Relaxed structures from a DFT study of CHC(CF3)O adsorbed on Ir(111)

They can include metastable forms and reference structures, such as a clean host or a free molecule. Learned potentials proposed many of the starting structures, and made any amorphous part.

A slab (C3F3HIr96O), relaxed in rev-vdW-DF2 with the first 64 atoms held:
104
Lattice="10.9144 0 0 -5.4572 9.4522 0 0 0 30" pbc="T T F"
Ir 1.364 0.788 6
Ir 4.093 0.788 6
Ir 6.822 0.788 6
Ir 9.55 0.788 6
Ir 0 3.151 6
Ir 2.729 3.151 6
Ir 5.457 3.151 6
Ir 8.186 3.151 6
Ir -1.364 5.514 6
Ir 1.364 5.514 6
Ir 4.093 5.514 6
Ir 6.822 5.514 6
Ir -2.729 7.877 6
Ir 0 7.877 6
Ir 2.729 7.877 6
Ir 5.457 7.877 6
Ir 0 0 8.228
Ir 2.729 0 8.228
Ir 5.457 0 8.228
Ir 8.186 0 8.228
Ir -1.364 2.363 8.228
Ir 1.364 2.363 8.228
Ir 4.093 2.363 8.228
Ir 6.822 2.363 8.228
Ir -2.729 4.726 8.228
Ir 0 4.726 8.228
Ir 2.729 4.726 8.228
Ir 5.457 4.726 8.228
Ir -4.093 7.089 8.228
Ir -1.364 7.089 8.228
Ir 1.364 7.089 8.228
Ir 4.093 7.089 8.228
Ir 0 1.575 10.456
Ir 2.729 1.575 10.456
Ir 5.457 1.575 10.456
Ir 8.186 1.575 10.456
Ir -1.364 3.938 10.456
Ir 1.364 3.938 10.456
Ir 4.093 3.938 10.456
Ir 6.822 3.938 10.456
Ir -2.729 6.301 10.456
Ir 0 6.301 10.456
Ir 2.729 6.301 10.456
Ir 5.457 6.301 10.456
Ir -4.093 8.665 10.456
Ir -1.364 8.665 10.456
Ir 1.364 8.665 10.456
Ir 4.093 8.665 10.456
Ir 1.364 0.788 12.684
Ir 4.093 0.788 12.684
Ir 6.822 0.788 12.684
Ir 9.55 0.788 12.684
Ir 0 3.151 12.684
Ir 2.729 3.151 12.684
Ir 5.457 3.151 12.684
Ir 8.186 3.151 12.684
Ir -1.364 5.514 12.684
Ir 1.364 5.514 12.684
Ir 4.093 5.514 12.684
Ir 6.822 5.514 12.684
Ir -2.729 7.877 12.684
Ir 0 7.877 12.684
Ir 2.729 7.877 12.684
Ir 5.457 7.877 12.684
Ir 2.737 0.006 14.905
Ir 5.462 0.006 14.901
Ir 1.38 2.358 14.906
Ir 4.097 2.36 14.925
Ir 6.811 2.353 14.906
Ir 9.552 2.353 14.909
Ir 0.008 4.713 14.896
Ir 2.741 4.716 14.916
Ir 5.452 4.715 14.918
Ir 8.184 4.712 14.893
Ir -4.088 7.084 14.897
Ir -1.361 7.089 14.89
Ir 1.367 7.085 14.902
Ir 4.098 7.083 14.896
Ir -5.449 9.451 14.898
Ir 2.73 9.451 14.898
Ir -1.35 8.59 17.049
Ir 0.023 1.558 17.081
Ir 8.19 1.562 17.083
Ir -1.354 3.928 17.081
Ir 1.354 3.929 17.076
Ir 6.856 3.927 17.073
Ir 4.1 3.98 17.137
Ir -2.716 6.277 17.078
Ir 0.012 6.276 17.078
Ir 2.731 6.318 17.073
Ir 5.482 6.315 17.074
Ir 1.382 8.649 17.083
Ir -4.088 8.651 17.081
Ir 4.107 8.659 17.081
Ir 2.744 1.556 17.182
Ir 5.471 1.553 17.182
C 4.108 1.467 18.813
O 4.117 3.828 19.21
H 4.111 0.54 19.401
C 4.119 2.635 19.633
C 4.114 2.474 21.164
F 5.112 1.643 21.549
F 2.94 1.921 21.555
F 4.266 3.643 21.798

A slab (C3F3HIr96O), relaxed in rev-vdW-DF2 with the first 64 atoms held:
104
Lattice="10.9144 0 0 -5.4572 9.4522 0 0 0 30" pbc="T T F"
Ir 1.364 0.788 6
Ir 4.093 0.788 6
Ir 6.822 0.788 6
Ir 9.55 0.788 6
Ir 0 3.151 6
Ir 2.729 3.151 6
Ir 5.457 3.151 6
Ir 8.186 3.151 6
Ir -1.364 5.514 6
Ir 1.364 5.514 6
Ir 4.093 5.514 6
Ir 6.822 5.514 6
Ir -2.729 7.877 6
Ir 0 7.877 6
Ir 2.729 7.877 6
Ir 5.457 7.877 6
Ir 0 0 8.228
Ir 2.729 0 8.228
Ir 5.457 0 8.228
Ir 8.186 0 8.228
Ir -1.364 2.363 8.228
Ir 1.364 2.363 8.228
Ir 4.093 2.363 8.228
Ir 6.822 2.363 8.228
Ir -2.729 4.726 8.228
Ir 0 4.726 8.228
Ir 2.729 4.726 8.228
Ir 5.457 4.726 8.228
Ir -4.093 7.089 8.228
Ir -1.364 7.089 8.228
Ir 1.364 7.089 8.228
Ir 4.093 7.089 8.228
Ir 0 1.575 10.456
Ir 2.729 1.575 10.456
Ir 5.457 1.575 10.456
Ir 8.186 1.575 10.456
Ir -1.364 3.938 10.456
Ir 1.364 3.938 10.456
Ir 4.093 3.938 10.456
Ir 6.822 3.938 10.456
Ir -2.729 6.301 10.456
Ir 0 6.301 10.456
Ir 2.729 6.301 10.456
Ir 5.457 6.301 10.456
Ir -4.093 8.665 10.456
Ir -1.364 8.665 10.456
Ir 1.364 8.665 10.456
Ir 4.093 8.665 10.456
Ir 1.364 0.788 12.684
Ir 4.093 0.788 12.684
Ir 6.822 0.788 12.684
Ir 9.55 0.788 12.684
Ir 0 3.151 12.684
Ir 2.729 3.151 12.684
Ir 5.457 3.151 12.684
Ir 8.186 3.151 12.684
Ir -1.364 5.514 12.684
Ir 1.364 5.514 12.684
Ir 4.093 5.514 12.684
Ir 6.822 5.514 12.684
Ir -2.729 7.877 12.684
Ir 0 7.877 12.684
Ir 2.729 7.877 12.684
Ir 5.457 7.877 12.684
Ir 2.74 0.011 14.908
Ir 5.465 0.007 14.895
Ir 8.189 0 14.895
Ir 6.807 2.344 14.92
Ir -1.36 2.356 14.908
Ir 1.374 2.36 14.895
Ir 4.092 2.354 14.91
Ir 0.018 4.715 14.897
Ir 2.753 4.708 14.93
Ir 5.449 4.704 14.926
Ir 8.189 4.714 14.89
Ir -4.084 7.084 14.897
Ir -1.351 7.101 14.902
Ir 1.374 7.086 14.904
Ir 4.102 7.083 14.893
Ir -5.447 9.449 14.895
Ir 0.024 1.558 17.078
Ir 8.212 1.562 17.086
Ir -1.339 3.931 17.081
Ir 1.367 3.924 17.077
Ir 6.885 3.943 17.063
Ir 4.119 3.972 17.141
Ir -2.704 6.288 17.076
Ir 0.021 6.277 17.079
Ir 2.74 6.314 17.078
Ir 5.485 6.315 17.075
Ir -4.095 8.638 17.082
Ir -1.337 8.604 17.065
Ir 1.397 8.647 17.082
Ir 4.111 8.657 17.08
Ir 2.703 1.549 17.17
Ir 5.508 1.571 17.238
C 3.946 1.212 18.728
O 4.409 3.577 19.11
C 4.772 2.297 19.225
H 3.938 0.293 19.338
C 5.672 2.07 20.445
F 6.772 2.85 20.402
F 6.072 0.781 20.541
F 4.995 2.374 21.577

A slab (C3F3HIr96O), relaxed in rev-vdW-DF2 with the first 64 atoms held:
104
Lattice="10.9144 0 0 -5.4572 9.4522 0 0 0 30" pbc="T T F"
Ir 1.364 0.788 6
Ir 4.093 0.788 6
Ir 6.822 0.788 6
Ir 9.55 0.788 6
Ir 0 3.151 6
Ir 2.729 3.151 6
Ir 5.457 3.151 6
Ir 8.186 3.151 6
Ir -1.364 5.514 6
Ir 1.364 5.514 6
Ir 4.093 5.514 6
Ir 6.822 5.514 6
Ir -2.729 7.877 6
Ir 0 7.877 6
Ir 2.729 7.877 6
Ir 5.457 7.877 6
Ir 0 0 8.228
Ir 2.729 0 8.228
Ir 5.457 0 8.228
Ir 8.186 0 8.228
Ir -1.364 2.363 8.228
Ir 1.364 2.363 8.228
Ir 4.093 2.363 8.228
Ir 6.822 2.363 8.228
Ir -2.729 4.726 8.228
Ir 0 4.726 8.228
Ir 2.729 4.726 8.228
Ir 5.457 4.726 8.228
Ir -4.093 7.089 8.228
Ir -1.364 7.089 8.228
Ir 1.364 7.089 8.228
Ir 4.093 7.089 8.228
Ir 0 1.575 10.456
Ir 2.729 1.575 10.456
Ir 5.457 1.575 10.456
Ir 8.186 1.575 10.456
Ir -1.364 3.938 10.456
Ir 1.364 3.938 10.456
Ir 4.093 3.938 10.456
Ir 6.822 3.938 10.456
Ir -2.729 6.301 10.456
Ir 0 6.301 10.456
Ir 2.729 6.301 10.456
Ir 5.457 6.301 10.456
Ir -4.093 8.665 10.456
Ir -1.364 8.665 10.456
Ir 1.364 8.665 10.456
Ir 4.093 8.665 10.456
Ir 1.364 0.788 12.684
Ir 4.093 0.788 12.684
Ir 6.822 0.788 12.684
Ir 9.55 0.788 12.684
Ir 0 3.151 12.684
Ir 2.729 3.151 12.684
Ir 5.457 3.151 12.684
Ir 8.186 3.151 12.684
Ir -1.364 5.514 12.684
Ir 1.364 5.514 12.684
Ir 4.093 5.514 12.684
Ir 6.822 5.514 12.684
Ir -2.729 7.877 12.684
Ir 0 7.877 12.684
Ir 2.729 7.877 12.684
Ir 5.457 7.877 12.684
Ir 8.189 0 14.89
Ir -1.36 2.369 14.901
Ir 1.366 2.362 14.898
Ir 4.101 2.362 14.898
Ir 6.83 2.369 14.905
Ir -2.725 4.723 14.925
Ir -0.01 4.716 14.906
Ir 2.73 4.716 14.909
Ir 5.473 4.721 14.906
Ir -4.08 7.079 14.916
Ir -1.369 7.078 14.918
Ir 1.363 7.075 14.893
Ir 4.101 7.077 14.896
Ir -5.455 9.448 14.902
Ir -2.724 9.447 14.896
Ir 0.005 9.447 14.897
Ir 8.2 1.501 17.049
Ir 0.018 1.56 17.083
Ir 2.743 1.57 17.081
Ir 5.462 1.561 17.081
Ir 1.368 3.926 17.083
Ir 4.115 3.922 17.081
Ir -2.722 6.343 17.137
Ir 0.035 6.29 17.073
Ir 2.739 6.291 17.081
Ir 5.446 6.292 17.075
Ir 1.376 8.64 17.078
Ir 4.105 8.639 17.078
Ir -4.091 8.682 17.073
Ir -1.34 8.678 17.074
Ir -1.352 3.917 17.183
Ir 6.836 3.919 17.181
C 8.203 3.831 18.813
O -2.714 6.192 19.209
H 8.201 2.904 19.401
C -2.719 4.999 19.633
C -2.723 4.836 21.164
F 7.149 4.06 21.543
F -1.583 4.219 21.557
F -2.812 6.01 21.8

A slab (C3F3HIr96O), relaxed in rev-vdW-DF2 with the first 64 atoms held:
104
Lattice="10.9144 0 0 -5.4572 9.4522 0 0 0 30" pbc="T T F"
Ir 1.364 0.788 6
Ir 4.093 0.788 6
Ir 6.822 0.788 6
Ir 9.55 0.788 6
Ir 0 3.151 6
Ir 2.729 3.151 6
Ir 5.457 3.151 6
Ir 8.186 3.151 6
Ir -1.364 5.514 6
Ir 1.364 5.514 6
Ir 4.093 5.514 6
Ir 6.822 5.514 6
Ir -2.729 7.877 6
Ir 0 7.877 6
Ir 2.729 7.877 6
Ir 5.457 7.877 6
Ir 0 0 8.228
Ir 2.729 0 8.228
Ir 5.457 0 8.228
Ir 8.186 0 8.228
Ir -1.364 2.363 8.228
Ir 1.364 2.363 8.228
Ir 4.093 2.363 8.228
Ir 6.822 2.363 8.228
Ir -2.729 4.726 8.228
Ir 0 4.726 8.228
Ir 2.729 4.726 8.228
Ir 5.457 4.726 8.228
Ir -4.093 7.089 8.228
Ir -1.364 7.089 8.228
Ir 1.364 7.089 8.228
Ir 4.093 7.089 8.228
Ir 0 1.575 10.456
Ir 2.729 1.575 10.456
Ir 5.457 1.575 10.456
Ir 8.186 1.575 10.456
Ir -1.364 3.938 10.456
Ir 1.364 3.938 10.456
Ir 4.093 3.938 10.456
Ir 6.822 3.938 10.456
Ir -2.729 6.301 10.456
Ir 0 6.301 10.456
Ir 2.729 6.301 10.456
Ir 5.457 6.301 10.456
Ir -4.093 8.665 10.456
Ir -1.364 8.665 10.456
Ir 1.364 8.665 10.456
Ir 4.093 8.665 10.456
Ir 1.364 0.788 12.684
Ir 4.093 0.788 12.684
Ir 6.822 0.788 12.684
Ir 9.55 0.788 12.684
Ir 0 3.151 12.684
Ir 2.729 3.151 12.684
Ir 5.457 3.151 12.684
Ir 8.186 3.151 12.684
Ir -1.364 5.514 12.684
Ir 1.364 5.514 12.684
Ir 4.093 5.514 12.684
Ir 6.822 5.514 12.684
Ir -2.729 7.877 12.684
Ir 0 7.877 12.684
Ir 2.729 7.877 12.684
Ir 5.457 7.877 12.684
Ir 0.004 0 14.89
Ir -1.355 2.369 14.905
Ir 1.369 2.369 14.901
Ir 4.095 2.362 14.898
Ir 6.83 2.362 14.898
Ir -2.713 4.721 14.906
Ir 0.004 4.723 14.925
Ir 2.718 4.716 14.906
Ir 5.459 4.716 14.909
Ir -4.085 7.076 14.896
Ir -1.351 7.079 14.916
Ir 1.36 7.078 14.918
Ir 4.091 7.075 14.893
Ir -2.726 9.448 14.902
Ir 0.005 9.447 14.896
Ir 2.733 9.448 14.897
Ir 0.015 1.501 17.049
Ir 2.747 1.56 17.083
Ir 5.471 1.57 17.081
Ir 8.191 1.562 17.081
Ir 4.097 3.926 17.083
Ir 6.844 3.922 17.081
Ir -2.739 6.292 17.076
Ir 0.007 6.343 17.137
Ir 2.764 6.29 17.073
Ir 5.468 6.291 17.081
Ir -4.081 8.639 17.078
Ir 4.105 8.64 17.078
Ir -1.362 8.682 17.073
Ir 1.389 8.678 17.074
Ir -1.35 3.92 17.182
Ir 1.377 3.916 17.183
C 0.016 3.831 18.813
O 0.021 6.192 19.21
H 0.016 2.904 19.401
C 0.02 5 19.633
C 0.022 4.836 21.164
F 1.095 4.104 21.547
F -1.092 4.171 21.553
F 0.06 6.012 21.801

A slab (C3F3HIr96O), relaxed in rev-vdW-DF2 with the first 64 atoms held:
104
Lattice="10.9144 0 0 -5.4572 9.4522 0 0 0 30" pbc="T T F"
Ir 1.364 0.788 6
Ir 4.093 0.788 6
Ir 6.822 0.788 6
Ir 9.55 0.788 6
Ir 0 3.151 6
Ir 2.729 3.151 6
Ir 5.457 3.151 6
Ir 8.186 3.151 6
Ir -1.364 5.514 6
Ir 1.364 5.514 6
Ir 4.093 5.514 6
Ir 6.822 5.514 6
Ir -2.729 7.877 6
Ir 0 7.877 6
Ir 2.729 7.877 6
Ir 5.457 7.877 6
Ir 0 0 8.228
Ir 2.729 0 8.228
Ir 5.457 0 8.228
Ir 8.186 0 8.228
Ir -1.364 2.363 8.228
Ir 1.364 2.363 8.228
Ir 4.093 2.363 8.228
Ir 6.822 2.363 8.228
Ir -2.729 4.726 8.228
Ir 0 4.726 8.228
Ir 2.729 4.726 8.228
Ir 5.457 4.726 8.228
Ir -4.093 7.089 8.228
Ir -1.364 7.089 8.228
Ir 1.364 7.089 8.228
Ir 4.093 7.089 8.228
Ir 0 1.575 10.456
Ir 2.729 1.575 10.456
Ir 5.457 1.575 10.456
Ir 8.186 1.575 10.456
Ir -1.364 3.938 10.456
Ir 1.364 3.938 10.456
Ir 4.093 3.938 10.456
Ir 6.822 3.938 10.456
Ir -2.729 6.301 10.456
Ir 0 6.301 10.456
Ir 2.729 6.301 10.456
Ir 5.457 6.301 10.456
Ir -4.093 8.665 10.456
Ir -1.364 8.665 10.456
Ir 1.364 8.665 10.456
Ir 4.093 8.665 10.456
Ir 1.364 0.788 12.684
Ir 4.093 0.788 12.684
Ir 6.822 0.788 12.684
Ir 9.55 0.788 12.684
Ir 0 3.151 12.684
Ir 2.729 3.151 12.684
Ir 5.457 3.151 12.684
Ir 8.186 3.151 12.684
Ir -1.364 5.514 12.684
Ir 1.364 5.514 12.684
Ir 4.093 5.514 12.684
Ir 6.822 5.514 12.684
Ir -2.729 7.877 12.684
Ir 0 7.877 12.684
Ir 2.729 7.877 12.684
Ir 5.457 7.877 12.684
Ir -0.002 0.008 14.893
Ir 8.183 0.002 14.907
Ir -1.357 2.375 14.913
Ir 1.368 2.372 14.914
Ir 4.095 2.362 14.897
Ir 6.83 2.363 14.899
Ir -2.716 4.722 14.903
Ir 0.003 4.724 14.926
Ir 2.722 4.718 14.914
Ir 5.459 4.726 14.9
Ir -4.089 7.087 14.892
Ir -1.354 7.08 14.903
Ir 1.358 7.077 14.912
Ir 4.085 7.087 14.893
Ir 0.004 9.445 14.899
Ir -2.727 9.451 14.9
Ir -2.781 6.331 17.049
Ir 2.753 1.546 17.076
Ir 0.002 1.552 17.073
Ir 5.473 1.566 17.081
Ir 8.196 1.579 17.084
Ir 1.42 3.906 17.135
Ir 4.13 3.932 17.076
Ir 6.824 3.93 17.081
Ir 2.75 6.312 17.073
Ir 5.451 6.305 17.078
Ir -4.099 8.668 17.078
Ir -1.356 8.666 17.081
Ir 1.366 8.654 17.084
Ir 4.099 8.661 17.08
Ir -1.364 3.943 17.179
Ir -0.004 6.298 17.179
C -0.752 5.161 18.816
O 1.293 3.977 19.211
H -1.553 5.623 19.407
C 0.26 4.572 19.634
C 0.118 4.653 21.165
F -1.059 4.104 21.549
F 0.116 5.951 21.555
F 1.11 4.019 21.802
